Relaxed structures from a DFT study of these cases:
- interstitial Cl in Mo (Im-3m)
- a neutral Mo vacancy in Mo (Im-3m)
- Cl trapped at a vacancy in Mo (Im-3m)
- Cl migration by the interstitial mechanism in Mo (Im-3m)

They can include metastable forms, forms that only their symmetry keeps from distorting, and reference structures, such as a clean host or a free molecule. Many lattices were held, and may come from another functional. Learned potentials proposed many of the starting structures, and made any amorphous part.

A supercell (1 Cl and 108 Mo atoms), relaxed in r2SCAN:
109
Lattice="0 -9.4642 -9.4642 9.4642 -9.4642 0 -9.4642 -9.4642 0" pbc="T T T"
Cl -0.006 -26.818 -8.667
Mo -1.615 -23.624 -7.871
Mo 1.615 -23.623 -7.871
Mo -4.711 -20.51 -7.88
Mo -1.573 -20.491 -7.885
Mo 1.572 -20.491 -7.885
Mo 4.711 -20.51 -7.88
Mo -4.629 -17.351 -7.883
Mo -1.558 -17.351 -7.879
Mo 1.556 -17.351 -7.879
Mo 4.627 -17.351 -7.883
Mo -4.711 -14.193 -7.88
Mo -1.573 -14.212 -7.884
Mo 1.572 -14.212 -7.885
Mo 4.71 -14.192 -7.88
Mo -1.615 -11.078 -7.871
Mo 1.615 -11.079 -7.871
Mo -7.504 -17.35 -7.743
Mo 7.497 -17.351 -7.737
Mo -0.001 -25.217 -6.309
Mo -3.157 -22.081 -6.312
Mo 0 -22.077 -6.316
Mo 3.157 -22.081 -6.312
Mo -3.135 -18.932 -6.3
Mo 0 -18.928 -6.305
Mo 3.133 -18.932 -6.3
Mo -3.134 -15.77 -6.3
Mo 0 -15.774 -6.305
Mo 3.133 -15.77 -6.3
Mo -6.241 -15.737 -6.264
Mo 6.238 -15.735 -6.262
Mo -3.157 -12.622 -6.311
Mo 0 -12.625 -6.316
Mo 3.156 -12.621 -6.312
Mo -3.226 -9.502 -6.262
Mo -0.001 -9.485 -6.31
Mo 3.223 -9.501 -6.264
Mo -1.575 -20.515 -4.733
Mo 1.574 -20.516 -4.733
Mo -4.703 -17.351 -4.711
Mo -1.567 -17.351 -4.717
Mo 1.566 -17.351 -4.717
Mo 4.701 -17.351 -4.71
Mo -7.89 -14.207 -4.739
Mo -4.72 -14.186 -4.716
Mo -1.574 -14.187 -4.733
Mo 1.574 -14.187 -4.733
Mo 4.719 -14.185 -4.716
Mo 7.89 -14.206 -4.739
Mo -4.745 -11.053 -4.716
Mo 4.744 -11.052 -4.716
Mo -1.574 -11.032 -4.739
Mo 1.574 -11.031 -4.739
Mo -1.588 -7.887 -4.721
Mo 1.586 -7.887 -4.722
Mo 0 -18.936 -3.164
Mo 0 -15.767 -3.164
Mo 6.301 -15.777 -3.152
Mo -6.301 -12.632 -3.171
Mo -3.163 -12.607 -3.17
Mo 0 -12.592 -3.169
Mo 3.163 -12.606 -3.171
Mo 6.3 -12.631 -3.17
Mo -3.163 -9.461 -3.152
Mo 0 -9.452 -3.17
Mo 3.162 -9.461 -3.153
Mo 0 -6.322 -3.169
Mo 3.162 -6.313 -3.153
Mo 0 -3.182 -3.169
Mo -3.146 -18.927 -3.149
Mo 3.145 -18.927 -3.149
Mo -3.145 -15.776 -3.148
Mo 3.145 -15.775 -3.149
Mo -1.603 -17.352 -1.576
Mo 1.603 -17.351 -1.578
Mo -4.738 -14.195 -1.574
Mo 4.738 -14.194 -1.574
Mo -1.617 -14.129 -1.62
Mo 1.618 -14.129 -1.621
Mo -7.846 -11.11 -1.622
Mo 7.846 -11.11 -1.621
Mo -4.726 -11.044 -1.574
Mo -1.58 -11.022 -1.588
Mo 1.58 -11.022 -1.588
Mo 4.726 -11.043 -1.574
Mo -4.724 -7.887 -1.574
Mo -1.576 -7.887 -1.581
Mo 1.576 -7.887 -1.582
Mo 4.723 -7.887 -1.574
Mo -1.58 -4.752 -1.588
Mo 1.58 -4.752 -1.588
Mo 0.002 -0.379 -0.15
Mo 0.002 -15.397 -0.148
Mo -3.192 -15.737 -0.013
Mo 3.192 -15.737 -0.014
Mo -3.159 -12.6 -0.005
Mo 3.158 -12.6 -0.005
Mo 0 -12.522 0
Mo -6.272 -9.501 -0.014
Mo -3.142 -9.461 -0.004
Mo 3.142 -9.461 -0.004
Mo 6.272 -9.501 -0.013
Mo 0 -9.445 -0.008
Mo -3.142 -6.313 -0.003
Mo 0 -6.329 -0.007
Mo 3.142 -6.313 -0.004
Mo 0 -3.252 0
Mo -3.159 -3.174 -0.005
Mo 3.158 -3.174 -0.005

A supercell (1 Cl and 108 Mo atoms), relaxed in r2SCAN:
109
Lattice="0 -9.4642 -9.4642 9.4642 -9.4642 0 -9.4642 -9.4642 0" pbc="T T T"
Mo -3.161 -22.089 -9.46
Mo 0 -22.09 -9.45
Mo 3.161 -22.089 -9.46
Mo -3.163 -18.929 -9.452
Mo 3.163 -18.929 -9.452
Mo -3.161 -15.768 -9.46
Mo 0 -15.767 -9.45
Mo 3.161 -15.768 -9.459
Mo 0 -18.929 -9.429
Mo -1.574 -23.661 -7.886
Mo 1.574 -23.661 -7.886
Mo -4.729 -20.503 -7.886
Mo -1.583 -20.51 -7.886
Mo 1.582 -20.51 -7.886
Mo 4.729 -20.503 -7.886
Mo -4.73 -17.354 -7.886
Mo 4.73 -17.354 -7.886
Mo -7.819 -17.291 -7.886
Mo -1.583 -17.348 -7.886
Mo 1.582 -17.348 -7.886
Mo 7.819 -17.293 -7.886
Mo -4.732 -14.196 -7.886
Mo -1.574 -14.196 -7.886
Mo 1.574 -14.197 -7.886
Mo 4.732 -14.197 -7.886
Mo -1.646 -11.102 -7.886
Mo 1.648 -11.103 -7.886
Cl 0.004 -9.466 -7.886
Mo 0 -22.09 -6.322
Mo -3.163 -18.929 -6.32
Mo 0 -18.929 -6.343
Mo 3.163 -18.929 -6.32
Mo -6.302 -15.763 -6.307
Mo -3.162 -15.768 -6.313
Mo 0 -15.767 -6.322
Mo 3.161 -15.768 -6.313
Mo 6.302 -15.763 -6.307
Mo -6.303 -12.625 -6.313
Mo -3.163 -12.63 -6.307
Mo 0 -12.634 -6.273
Mo 3.163 -12.631 -6.306
Mo 6.303 -12.625 -6.313
Mo -3.173 -9.464 -6.269
Mo 3.173 -9.464 -6.268
Mo 0 -6.294 -6.273
Mo -0.002 -9.464 -5.744
Mo -1.586 -20.514 -4.762
Mo 1.585 -20.513 -4.762
Mo -1.586 -17.343 -4.762
Mo 1.585 -17.344 -4.762
Mo -4.726 -17.347 -4.733
Mo 4.726 -17.347 -4.733
Mo -7.884 -14.191 -4.733
Mo -4.732 -14.197 -4.729
Mo -1.581 -14.201 -4.733
Mo 1.58 -14.201 -4.733
Mo 4.732 -14.197 -4.729
Mo 7.883 -14.192 -4.733
Mo -1.627 -11.089 -4.657
Mo 1.626 -11.089 -4.657
Mo -4.738 -11.046 -4.733
Mo 4.738 -11.046 -4.733
Mo -1.627 -7.839 -4.657
Mo 1.626 -7.84 -4.657
Mo 0 -18.928 -3.311
Mo 0 -22.093 -3.186
Mo -3.168 -18.928 -3.188
Mo 3.167 -18.929 -3.188
Mo -3.166 -15.761 -3.168
Mo 0 -15.764 -3.187
Mo 3.165 -15.762 -3.168
Mo -6.299 -12.631 -3.167
Mo 6.298 -12.631 -3.168
Mo -6.299 -15.762 -3.14
Mo 6.298 -15.762 -3.14
Mo -3.166 -12.631 -3.14
Mo 0 -12.628 -3.121
Mo 3.165 -12.631 -3.14
Mo -3.168 -9.464 -3.119
Mo 3.167 -9.464 -3.119
Mo 0 -6.3 -3.121
Mo 0 -9.464 -2.997
Mo -1.627 -17.303 -1.651
Mo 1.626 -17.304 -1.651
Mo -7.838 -11.089 -1.65
Mo 7.837 -11.089 -1.65
Mo -4.732 -14.197 -1.579
Mo -1.581 -14.192 -1.575
Mo 1.58 -14.191 -1.575
Mo 4.732 -14.196 -1.579
Mo -4.726 -11.046 -1.575
Mo 4.726 -11.046 -1.575
Mo -4.727 -7.883 -1.575
Mo 4.726 -7.883 -1.575
Mo -1.581 -4.737 -1.575
Mo 1.581 -4.737 -1.575
Mo -1.586 -11.049 -1.546
Mo 1.585 -11.049 -1.546
Mo -1.586 -7.879 -1.546
Mo 1.585 -7.879 -1.546
Mo -0.002 -18.928 -0.563
Mo -3.163 -15.763 -0.001
Mo 0 -15.759 -0.035
Mo 3.163 -15.763 -0.001
Mo -6.292 -9.464 -0.04
Mo 6.291 -9.464 -0.039
Mo -3.163 -3.166 -0.001
Mo 0 -3.17 -0.035
Mo 3.163 -3.166 -0.002

A supercell (1 Cl and 107 Mo atoms), relaxed in r2SCAN:
108
Lattice="0 -9.4642 -9.4642 9.4642 -9.4642 0 -9.4642 -9.4642 0" pbc="T T T"
Cl 0.004 -9.997 -9.462
Mo -1.576 -23.657 -7.888
Mo 1.575 -23.657 -7.888
Mo -4.732 -20.507 -7.883
Mo -1.579 -20.505 -7.885
Mo 1.578 -20.505 -7.885
Mo 4.73 -20.507 -7.883
Mo -7.871 -17.345 -7.87
Mo -4.718 -17.345 -7.884
Mo -1.577 -17.348 -7.888
Mo 1.576 -17.348 -7.888
Mo 4.717 -17.345 -7.884
Mo 7.869 -17.344 -7.87
Mo -4.736 -14.195 -7.891
Mo -1.584 -14.194 -7.88
Mo 1.584 -14.194 -7.88
Mo 4.735 -14.196 -7.891
Mo -1.587 -11.023 -7.878
Mo 1.585 -11.023 -7.879
Mo 0 -25.235 -6.311
Mo 0 -22.082 -6.31
Mo -3.158 -18.932 -6.307
Mo -0.001 -18.93 -6.314
Mo 3.157 -18.932 -6.307
Mo 6.312 -18.927 -6.312
Mo -6.322 -15.784 -6.321
Mo -3.163 -15.768 -6.302
Mo 0 -15.77 -6.312
Mo 3.162 -15.768 -6.301
Mo 6.321 -15.784 -6.321
Mo -6.307 -12.628 -6.307
Mo -3.156 -12.616 -6.309
Mo 0 -12.615 -6.303
Mo 3.155 -12.616 -6.308
Mo 6.307 -12.628 -6.307
Mo 3.151 -9.463 -6.312
Mo -0.001 -9.429 -6.259
Mo -1.581 -20.507 -4.733
Mo 1.581 -20.507 -4.733
Mo -4.732 -17.346 -4.732
Mo -1.581 -17.345 -4.747
Mo 1.58 -17.345 -4.746
Mo 4.732 -17.346 -4.732
Mo -7.891 -14.196 -4.736
Mo -4.732 -14.188 -4.732
Mo -1.573 -14.195 -4.728
Mo 1.573 -14.196 -4.728
Mo 4.732 -14.188 -4.732
Mo 7.891 -14.196 -4.735
Mo -4.732 -11.028 -4.732
Mo -1.581 -11.043 -4.731
Mo 1.581 -11.043 -4.731
Mo 4.732 -11.028 -4.732
Mo -1.581 -7.88 -4.717
Mo 1.58 -7.88 -4.717
Mo 0 -22.079 -3.16
Mo -0.001 -18.893 -3.205
Mo -6.302 -15.768 -3.162
Mo -0.001 -15.77 -3.153
Mo 6.301 -15.768 -3.162
Mo -6.309 -12.616 -3.155
Mo -3.157 -12.628 -3.157
Mo 0 -12.618 -3.153
Mo 3.157 -12.628 -3.157
Mo 6.309 -12.616 -3.155
Mo -6.313 -9.463 -3.151
Mo -3.158 -9.468 -3.157
Mo -0.001 -9.465 -3.151
Mo 3.157 -9.468 -3.157
Mo 6.312 -9.463 -3.151
Mo 0 -6.305 -3.152
Mo -3.143 -15.784 -3.143
Mo 3.142 -15.784 -3.143
Mo -1.595 -17.344 -1.594
Mo 1.594 -17.344 -1.594
Mo -4.729 -14.196 -1.573
Mo -1.576 -14.192 -1.576
Mo 1.575 -14.193 -1.576
Mo 4.728 -14.195 -1.573
Mo -7.878 -11.023 -1.586
Mo -4.731 -11.043 -1.581
Mo -1.579 -11.04 -1.578
Mo 1.578 -11.04 -1.579
Mo 4.731 -11.043 -1.581
Mo 7.878 -11.023 -1.586
Mo -4.718 -7.88 -1.58
Mo -1.577 -7.883 -1.576
Mo 1.576 -7.884 -1.576
Mo 4.717 -7.88 -1.58
Mo -1.584 -4.73 -1.584
Mo 1.584 -4.73 -1.584
Mo -3.154 -15.77 0
Mo -0.001 -15.793 0
Mo 3.153 -15.771 0
Mo -6.304 -12.615 0
Mo -3.154 -12.618 0
Mo 0 -12.624 0
Mo 3.153 -12.618 0
Mo 6.303 -12.614 0
Mo -3.151 -9.465 0
Mo -0.001 -9.468 0
Mo 3.15 -9.465 0
Mo -6.259 -9.429 0
Mo 6.259 -9.428 0
Mo -3.152 -6.305 0
Mo -0.001 -6.316 0
Mo 3.151 -6.306 0
Mo -0.001 -3.243 0
